Relaxed point defects in ZrIrSi (Pnma)

Each is one defect in a periodic cell, named by the atoms that it adds and removes. Nearby atoms may have rearranged, and its site needn't be the most stable one. Unless it was free, the lattice is the bulk crystal's, which may come from another functional.

One interstitial O atom (Ir8OSi8Zr8), relaxed in r2SCAN with the lattice free:
25
Lattice="13.3254 0 0.0178 19.9881 3.9764 0.0266 19.9978 0 7.4366" pbc="T T T"
Ir 14.364 0.994 0.359
Ir 7.648 0.994 0.485
Si 11.775 0.994 0.829
Si 18.504 0.994 0.873
Zr 23.175 2.975 1.373
Zr 29.838 2.99 1.382
Zr 26.504 2.978 2.395
Zr 33.167 2.987 2.404
Si 15.359 0.994 2.88
Si 21.811 0.994 2.851
O 13.672 0.994 3.068
Ir 17.718 0.994 3.232
Ir 24.172 0.994 3.213
Ir 28.998 3.003 4.268
Ir 35.661 2.962 4.276
Si 31.447 2.999 4.603
Si 38.109 2.966 4.612
Zr 20.093 0.994 5.058
Zr 26.687 0.994 5.129
Zr 23.43 0.994 6.106
Zr 30.081 0.994 6.056
Si 41.414 2.949 6.566
Si 34.751 3.017 6.557
Ir 38.968 2.982 6.98
Ir 45.631 2.983 6.988
